Relaxed structures: amorphous Si50Al40Ti10 oxide

A learned potential made each cell by melting and quenching, and DFT then relaxed it at 0 K.

A cell of the glass, with its volume free (Al14O65Si18Ti4), relaxed in r2SCAN+rVV10:
101
Lattice="10.7739 0 0 0 10.7739 0 0 0 10.7739" pbc="T T T"
O 1.895 0.205 0.03
O 7.922 2.658 0.083
Al 3.488 7.319 0.082
Al 5.126 5.362 0.163
O 1.78 3.225 0.325
Al 8.107 9.239 0.411
O 8.699 0.155 0.522
O 0.759 5.894 0.729
Si 1.36 9.661 0.793
O 8.98 4.901 0.968
O 6.56 9.055 1.066
O 4.962 3.939 1.162
Al 9.933 6.31 1.196
O 8.99 7.902 1.226
Si 4.862 2.366 1.279
O 4.701 6.832 1.33
O 2.571 8.719 1.509
Ti 10.158 0.839 1.911
O 6.128 1.681 2.047
Si 1.993 2.864 1.958
O 3.427 2.07 2.062
Al 5.747 7.99 2.112
O 0.369 10.115 2.06
O 0.739 1.94 2.4
O 1.818 4.243 2.713
O 9.707 6.301 2.986
Al 8.642 7.702 2.971
O 8.813 1.02 3.111
O 6.941 7.055 3.107
Al 3.102 9.108 3.179
Ti 7.279 2.011 3.411
O 7.994 3.59 3.387
O 4.825 8.819 3.372
O 2.952 10.769 3.652
Al 9.085 4.915 3.869
O 9.022 9.019 4.005
O 5.488 5.065 4.392
O 5.552 2.292 4.456
O 3.306 3.249 4.457
Al 1.771 4.282 4.461
Ti 3.785 1.171 4.631
O 10.587 4.291 4.608
Si 6.579 6.29 4.594
Si 4.807 3.698 4.903
O 2.956 8.326 4.878
O 8.017 5.734 5.011
O 2.248 5.819 5.032
Al 4.764 8.702 5.227
O 0.383 7.745 5.278
O 5.949 7.478 5.458
Ti 9.953 9.085 5.518
Si 1.883 7.24 5.604
O 5.03 10.448 5.692
O 0.294 10.543 5.848
O 2.83 1.241 6.066
Si 10.514 3.852 6.187
O 7.179 1.111 6.262
O 1.342 3.463 6.281
O 9.554 2.638 6.439
O 4.648 3.566 6.506
O 8.627 8.85 6.747
Si 5.957 0.313 6.931
O 10.264 5.163 7.089
O 2.101 7.309 7.218
Al 2.07 2.217 7.254
Al 8.137 2.179 7.299
Si 0.933 10.434 7.345
O 5.427 5.69 7.424
O 7.12 3.568 7.501
O 4.475 8.2 7.498
O 2.488 9.918 7.493
Si 5.662 4.131 7.652
O 6.533 9.958 7.93
O 5.045 1.207 7.956
Si 2.916 8.451 8.041
Si 7.709 8.875 8.045
O 0.097 9.265 8.013
O 0.855 1.138 8.108
Si 5.46 7.06 8.23
O 6.999 7.466 8.261
O 8.534 1.224 8.717
Si 10.244 5.23 8.703
O 2.807 2.237 8.886
O 4.952 3.641 9.042
Si 4.435 2.103 9.149
O 9.089 4.239 9.232
O 0.932 4.626 9.188
O 10.004 6.697 9.261
Al 10.281 8.378 9.331
O 8.58 9.037 9.448
O 2.779 8.321 9.62
O 4.899 6.826 9.71
Al 1.322 1.609 9.946
Si 8.835 1.453 10.254
O 6.772 5.106 10.356
O 4.727 1.569 10.622
Si 8.11 4.272 10.562
O 3.106 5.528 10.638
O 10.424 1.707 10.661
Si 1.633 4.873 10.651
O 0.382 8.743 10.728

A cell of the glass, with its volume free (Al14O63Si18Ti3), relaxed in r2SCAN+rVV10:
98
Lattice="10.6961 0 0 0 10.6961 0 0 0 10.6961" pbc="T T T"
O 4.032 4.177 0.073
O 1.028 5.069 0.189
O 2.968 10.046 0.195
O 9.469 1.248 0.581
Si 10.619 2.365 0.585
O 4.058 6.688 0.791
O 5.084 0.91 0.975
O 10.233 7.496 0.981
O 7.957 9.804 1.141
Si 4.113 5.165 1.336
Al 6.493 8.925 1.333
O 7.87 4.942 1.353
Si 9.127 0.069 1.595
Al 3.974 10.454 1.596
O 10.534 9.97 1.824
O 0.394 3.05 1.939
Al 1.084 4.654 1.902
O 7.101 7.456 2.193
Si 10.654 8.408 2.21
O 5.455 5.169 2.31
O 2.848 4.812 2.407
Si 6.967 5.776 2.372
O 5.141 9.333 2.381
O 1.464 8.164 2.733
O 2.639 10.596 2.757
O 8.805 0.792 3.001
O 0.391 5.42 3.327
O 9.648 8.238 3.535
Si 2.202 9.332 3.603
Al 7.893 7.89 3.858
O 7.524 6.05 3.968
O 7.178 9.627 3.998
Al 5.251 9.451 4.142
O 4.75 0.391 4.309
Si 7.936 0.391 4.258
O 3.458 2.847 4.268
Al 3.029 4.521 4.26
O 3.523 8.693 4.311
O 6.951 1.589 4.624
Si 0.178 5.334 4.912
O 3.759 5.891 4.939
O 1.181 9.586 4.891
Si 3.907 1.517 5.019
O 5.629 8.127 5.422
O 6.651 3.996 5.509
O 1.483 4.443 5.471
O 9.473 4.877 5.515
O 0.381 6.903 5.528
Al 3.913 7.465 5.519
Ti 10.294 8.46 5.46
O 8.96 0.243 5.551
Al 7.781 5.259 5.588
O 8.443 7.983 5.665
Si 6.476 2.493 5.899
O 2.781 0.826 5.997
O 4.929 2.07 6.266
Al 1.974 9.994 6.602
Al 6.932 8.003 6.721
O 2.763 8.248 6.794
Si 8.241 0.61 6.995
O 7.088 6.181 7.04
O 7.484 2.018 7.097
O 0.212 9.446 7.058
O 7.156 10.086 7.054
Al 1.876 4.269 7.268
O 2.693 5.751 7.641
O 4.596 10.494 7.645
Al 3.675 1.311 7.721
O 2.931 3.012 7.887
O 5.227 4.465 8.036
Si 2.516 7.244 8.137
O 2.169 0.196 8.214
O 9.337 0.51 8.166
O 6.041 8.341 8.168
O 0.486 4.206 8.279
Si 5.937 9.94 8.268
Si 6.487 5.362 8.435
Si 10.035 9.784 8.428
O 9.082 8.503 8.693
O 1.079 7.483 8.835
O 7.687 4.5 9.007
Al 4.145 3.641 9.105
O 3.652 7.669 9.153
O 4.619 1.925 9.262
O 6.504 0.182 9.464
O 9.655 5.942 9.522
Si 10.687 4.7 9.694
O 5.962 6.273 9.69
Ti 10.258 7.553 9.827
O 0.212 9.779 9.788
Ti 1.734 0.141 9.98
Si 4.834 7.337 10.18
Si 5.8 1.401 10.331
O 1.198 1.828 10.443
O 9.728 3.508 10.402
Al 7.894 3.89 10.609
O 5.563 8.671 10.635
O 6.86 2.53 10.695

A cell of the glass, with its volume free (Al14O63Si17Ti4), relaxed in r2SCAN+rVV10:
98
Lattice="10.8263 0 0 0 10.8263 0 0 0 10.8263" pbc="T T T"
O 0.155 8.023 0.376
Si 8.778 5.777 0.461
Al 4.144 6.942 0.486
O 6.7 9.01 0.631
Si 1.505 2.657 0.782
O 7.096 0.713 1.215
O 1.284 1.099 1.181
O 5.271 3.681 1.243
O 2.486 9.647 1.222
Si 8.447 1.62 1.435
O 7.557 5.351 1.451
O 10.011 5.997 1.49
Si 6.738 10.097 1.826
Si 10.687 7.426 1.86
O 9.605 0.717 2.047
Si 1.912 0.001 2.147
O 1.547 3.489 2.153
O 4.291 7.126 2.18
O 8.204 2.867 2.493
O 5.257 9.985 2.571
Si 5.196 3.291 2.755
O 1.162 7.291 2.807
O 9.711 8.389 2.776
Ti 7.825 4.529 3.024
O 3.102 0.595 3.078
O 5.461 1.744 3.056
O 7.766 9.876 3.06
Al 9.686 10.17 3.058
O 0.812 10.138 3.168
Si 4.661 0.421 3.476
O 3.807 3.729 3.467
O 6.723 7.591 3.552
O 6.123 4.264 3.747
Ti 4.838 7.777 3.689
Al 2.07 3.542 3.811
Al 1.301 8.583 3.945
O 9.035 5.381 4.086
Ti 7.859 8.527 4.522
O 3.062 8.641 4.464
Al 4.287 4.808 4.825
O 2.35 5.104 4.798
O 4.719 6.481 4.842
O 9.379 10.216 4.82
O 4.989 0.103 4.987
O 1.755 2.415 5.051
Si 9.368 5.727 5.639
O 0.766 8.694 5.672
O 9.054 7.382 5.783
O 6.792 8.773 5.91
O 0.126 5.783 5.984
Si 9.48 0.369 6.15
O 8.509 1.631 6.184
O 4.294 3.739 6.171
Si 1.696 5.62 6.209
Ti 2.688 8.721 6.272
Al 1.695 1.36 6.396
O 8.598 4.684 6.54
O 2.676 10.695 6.468
O 0.135 0.721 6.588
Al 4.448 10.788 6.591
O 2.43 6.987 6.719
Al 10.176 8.441 6.773
O 4.441 9.056 7.048
Al 8.454 3.076 7.23
O 9.106 9.909 7.206
Al 5.936 8.122 7.321
O 2.028 4.563 7.378
Si 3.361 3.645 7.454
O 5.435 6.541 7.677
O 5 1.042 7.803
O 2.704 2.157 7.839
O 6.906 3.03 8.036
O 9.724 2.852 8.407
O 10.552 7.933 8.389
Si 6.242 1.743 8.675
O 4.3 4.124 8.701
O 7.003 8.651 8.782
Al 8.242 10.05 8.76
O 7.278 0.58 8.968
Al 4.803 5.82 9.059
Al 3.649 1.42 9.282
O 1.254 9.632 9.601
Si 10.699 8.779 9.783
O 3.557 10.653 9.827
O 5.208 2.147 9.91
Si 9.733 3.214 9.946
O 9.396 9.713 9.976
O 9.133 4.717 10.156
O 5.713 6.891 10.326
Si 6.956 7.932 10.291
O 3.314 8.03 10.27
Si 2.652 9.483 10.42
O 8.327 7.136 10.523
O 0.386 3.177 10.596
Al 4.343 3.643 10.609
O 3.86 5.392 10.588
O 2.891 2.597 10.67
O 8.782 2.237 10.824

A cell of the glass, with its volume free (Al14O63Si18Ti3), relaxed in r2SCAN+rVV10:
98
Lattice="10.6637 0 0 0 10.6637 0 0 0 10.6637" pbc="T T T"
Si 8.397 5.874 0.08
Ti 1.67 9.615 0.186
Si 7.434 9.635 0.206
O 9.433 7.05 0.287
O 5.872 10.086 0.322
O 8.335 0.342 0.356
O 5.136 7.491 0.35
Si 8.05 1.934 0.461
O 0.496 4.939 0.633
Si 4.696 9.017 0.6
O 9.634 2.757 0.721
Al 0.386 6.971 0.869
O 2.019 0.32 1.25
O 2.968 4.423 1.281
O 8.002 5.239 1.53
O 7.694 8.63 1.489
O 0.688 8.722 1.558
O 7.306 2.444 1.742
O 1.205 2.783 2.124
O 4.368 9.135 2.177
Si 10.25 2.784 2.344
Al 1.414 4.729 2.311
Al 7.044 4.032 2.386
O 1.262 6.498 2.424
Al 2.138 1.373 2.588
Al 3.885 3.887 2.716
O 5.447 4.349 2.653
O 9.674 1.429 2.902
O 3.762 2.034 3.031
O 10.286 4.283 3.028
Si 8.227 8.209 2.976
O 9.641 7.378 3.084
Al 0.753 8.021 3.256
O 4.12 6.654 3.454
Si 4.104 8.244 3.466
O 8.453 9.687 3.686
O 6.151 0.79 3.756
O 2.635 4.507 3.783
O 7.35 7.078 3.829
O 7.891 4.186 3.944
Ti 8.954 5.533 3.901
Al 10.176 0.142 3.977
O 1.336 0.792 4.044
O 2.591 8.66 3.955
Si 4.784 1.48 4.232
O 0.305 9.297 4.428
Al 7.498 0.168 4.613
O 5.277 8.601 4.578
Al 3.067 5.972 4.734
Al 1.952 10.022 4.901
O 3.929 0.285 5.034
O 5.158 2.703 5.176
Al 6.04 6.876 5.171
O 9.071 0.809 5.327
O 1.489 6.36 5.365
O 5.948 5.169 5.513
O 9.665 5.684 5.554
Al 5.063 9.837 5.843
O 4.153 6.795 5.985
O 6.743 10.29 6.126
Si 5.578 3.847 6.298
Si 0.452 5.543 6.306
O 0.823 3.961 6.43
O 7.022 7.584 6.553
O 1.956 9.941 6.623
Si 9.273 0.483 6.928
O 9.158 9.556 7.13
O 6.881 3.353 7.188
O 0.114 1.111 7.266
O 4.286 3.796 7.287
O 4.747 9.03 7.323
Si 4.123 7.533 7.44
Ti 7.419 8.982 7.493
Al 0.942 2.779 7.628
Si 1.517 0.231 7.79
O 8.183 1.2 7.829
O 2.398 1.659 7.754
O 0.483 6.123 7.851
O 2.617 7.572 7.947
O 5.47 1.443 8.273
Si 6.927 2.146 8.267
Al 3.995 2.399 8.31
O 5.05 6.729 8.461
Si 1.693 6.609 8.833
O 0.435 3.109 9.216
O 1.116 10.336 9.215
O 2.509 5.314 9.397
O 7.537 9.038 9.359
O 7.406 2.533 9.779
O 9.065 4.725 9.769
O 3.465 2.875 9.879
O 7.138 6.309 9.866
Si 5.558 6.373 9.933
O 1.282 7.498 10.111
Si 10.344 3.952 10.307
Si 3.435 4.387 10.369
O 4.952 4.954 10.366
O 3.389 9.289 10.387

A cell of the glass, with its volume free (Al14O63Si17Ti4), relaxed in r2SCAN+rVV10:
98
Lattice="10.7544 0 0 0 10.7544 0 0 0 10.7544" pbc="T T T"
Al 9.055 2.356 0.012
O 2.551 1.174 0.064
O 2.571 5.259 0.33
O 6.517 6.149 0.348
O 10.073 3.916 0.433
Al 6.281 4.427 0.509
O 10.052 9.161 0.589
Al 9.168 0.002 0.74
Si 5.56 7.346 0.708
Al 4.983 9.812 0.71
O 1.6 8.027 0.919
O 4.163 7.023 1.325
Al 2.452 6.611 1.407
O 6.252 8.616 1.645
O 9.199 1.583 1.677
Si 0.573 8.944 1.71
Al 2.543 0.425 1.794
O 3.728 9.97 1.764
O 1.518 3.3 1.924
Si 0.141 4.177 1.851
O 0.956 10.494 1.898
O 0.605 5.719 2.048
O 5.892 4.06 2.118
O 8.239 10.171 2.322
Si 7.14 9.141 2.935
O 2.973 1.547 3.05
O 0.045 8.267 3.076
Si 2.407 3.001 3.244
O 10.036 3.74 3.166
Al 8.782 0.973 3.254
O 2.452 6.732 3.362
Si 5.292 4.586 3.463
Al 0.608 6.707 3.526
O 5.108 6.204 3.622
O 3.698 4.045 3.672
O 7.511 1.939 3.842
O 6.091 10.02 3.798
O 7.709 7.941 3.862
Si 3.812 6.951 4.268
O 9.806 0.292 4.506
O 1.601 3.466 4.604
O 4.016 8.51 4.581
O 6.098 4.046 4.72
O 10.72 5.812 4.875
Ti 10.303 4.089 4.95
Si 7.231 2.926 5.056
Si 5.197 9.528 5.076
O 8.579 3.753 5.451
Al 3.052 4.201 5.504
Si 7.668 7.981 5.518
O 3.594 6.063 5.651
O 4.635 0.041 5.873
O 6.2 8.572 5.938
Si 9.832 10.275 5.918
O 8.745 9.073 6
O 3.956 2.873 6.216
O 7.896 6.515 6.168
O 6.667 2.031 6.292
O 0.453 9.64 6.506
O 10.671 3.145 6.708
Ti 4.978 1.574 6.823
O 2.071 4.799 6.876
O 9.426 0.662 7.047
Al 2.881 6.356 7.328
O 1.968 7.768 7.469
O 6.478 4.527 7.568
Si 7.342 5.898 7.601
Si 10.056 1.967 7.685
Si 0.938 8.918 7.913
Ti 1.27 3.717 8.079
O 6.558 7.126 8.238
O 3.823 1.162 8.371
O 0.777 1.835 8.444
O 6.412 10.277 8.468
O 8.52 5.243 8.585
O 8.996 2.615 8.742
Al 7.399 3.505 8.668
O 3.757 5.873 8.743
O 10.385 8.284 8.703
O 6.161 2.109 8.794
O 0.44 4.896 8.985
Al 6.624 8.629 9.002
O 1.545 9.977 8.956
O 2.78 3.429 9.219
Si 6.564 0.705 9.529
Al 1.138 0.669 9.77
Ti 3.981 1.973 9.851
Si 3.489 4.794 9.887
Al 9.724 5.203 9.879
O 8.082 8.755 9.933
Si 9.551 8.144 10.084
O 5.305 8.499 10.257
O 7.877 0.787 10.447
O 10.307 0.931 10.416
O 4.806 3.903 10.38
O 7.595 3.562 10.507
O 5.322 0.594 10.659
O 9.643 6.686 10.7

A cell of the glass, with its volume free (Al14O63Si18Ti3), relaxed in r2SCAN+rVV10:
98
Lattice="10.9373 0 0 0 10.9373 0 0 0 10.9373" pbc="T T T"
O 1.742 3.775 0.105
Al 6.891 0.095 0.217
O 3.701 0.278 0.271
O 4.406 5.902 0.291
O 1.322 9.822 0.293
O 7.833 1.566 0.465
O 10.284 2.044 0.452
Si 5.051 4.471 0.639
O 4.968 8.877 0.604
O 9.813 8.273 1.02
Al 4.408 7.361 1.18
O 3.983 3.407 1.306
O 2.624 7.796 1.305
Si 4.616 10.242 1.344
Si 9.134 1.572 1.512
Si 2.372 3.299 1.548
O 8.863 5.739 1.476
O 5.964 0.051 1.687
O 6.2 4.683 1.746
Ti 1.941 10.85 1.677
O 1.926 1.714 1.821
O 9.444 0.047 1.947
Al 9.878 6.892 2.177
Al 10.062 9.474 2.337
O 3.418 10.156 2.464
O 1.874 4.194 2.764
O 4.912 7.346 2.839
Al 1.73 7.881 2.844
O 0.863 9.465 2.818
O 8.917 2.36 2.907
O 0.507 6.583 2.917
Al 6.639 5.139 3.35
O 9.333 8.206 3.391
O 7.342 6.655 3.841
Al 1.538 5.348 3.987
O 2.691 6.888 4.033
O 6.777 1.448 4.212
Si 4.38 6.847 4.243
Si 8.041 2.498 4.323
O 7.428 3.978 4.318
O 4.936 5.234 4.279
O 4.451 2.702 4.584
Si 8.344 7.623 4.584
Si 5.386 1.43 5.009
O 4.715 10.872 4.986
Si 4.291 4.109 5.361
O 2.724 4.599 5.375
O 0.45 5.222 5.41
O 7.776 8.885 5.399
O 9.344 6.854 5.594
O 4.864 7.417 5.63
O 8.758 2.191 5.735
Si 10.108 5.68 6.348
O 5.421 1.511 6.661
Ti 4.91 10.685 6.826
O 4.804 4.197 6.868
O 9.249 4.535 6.956
Ti 1.851 5.263 7.013
O 3.575 9.248 6.998
Si 7.853 9.23 6.984
Al 8.691 2.929 7.342
Al 4.271 7.642 7.258
O 6.499 10.033 7.319
O 9.228 10.025 7.328
O 2.928 6.518 7.437
O 0.196 6.313 7.528
O 7.868 7.876 7.875
O 0.91 9.874 7.98
Al 5.877 4.092 8.24
O 6.844 5.492 8.219
O 7.139 2.857 8.281
O 1.841 4.057 8.35
Al 2.593 9.793 8.341
O 3.777 0.201 8.527
Si 10.341 9.877 8.506
O 5.373 7.598 8.599
O 9.628 2.353 8.696
Si 6.83 6.97 8.738
Al 10.838 6.83 9.191
O 9.991 8.426 9.251
O 1.11 1.752 9.488
O 3.547 2.478 9.601
Si 2.036 3.068 9.618
O 2.99 8.725 9.626
O 10.116 0.016 9.685
Si 4.233 1.047 9.843
Si 10.458 1.601 9.809
O 9.849 5.684 9.915
O 5.857 1.121 10.016
Al 7.092 2.694 10.091
O 5.605 3.839 10.121
O 7.648 6.892 10.288
O 1.116 7.117 10.333
O 7.67 9.71 10.48
Al 8.723 8.415 10.557
O 8.062 3.995 10.663
Si 8.591 5.44 10.843
Si 1.979 8.353 10.789
